Relaxed crystal structures

RaBaFeTeO6 (I-4m2), relaxed in r2SCAN+U:
{"group": "I-4m2", "cell": {"a": 5.939, "c": 8.009}, "sites": [["Ra", "2a", 0, 0, 0], ["Ba", "2b", 0, 0, 0.5], ["Fe", "2c", 0, 0.5, 0.25], ["Te", "2d", 0, 0.5, 0.75], ["O", "4f", 0, 0.5, 0.5046], ["O", "8h", 0.2695, 0.7695, 0.25]]}

BaFeSi2O6 (C2/c), relaxed in r2SCAN+U:
{"group": "C2/c", "cell": {"a": 9.967, "b": 9.684, "c": 5.32, "beta": 102.51}, "sites": [["Ba", "4e", 0, 0.3005, 0.25], ["Fe", "4e", 0, 0.9021, 0.25], ["Si", "8f", 0.2814, 0.0864, 0.1991], ["O", "8f", 0.117, 0.0713, 0.1364], ["O", "8f", 0.3515, 0.2346, 0.261], ["O", "8f", 0.3417, 0.0096, 0.965]]}
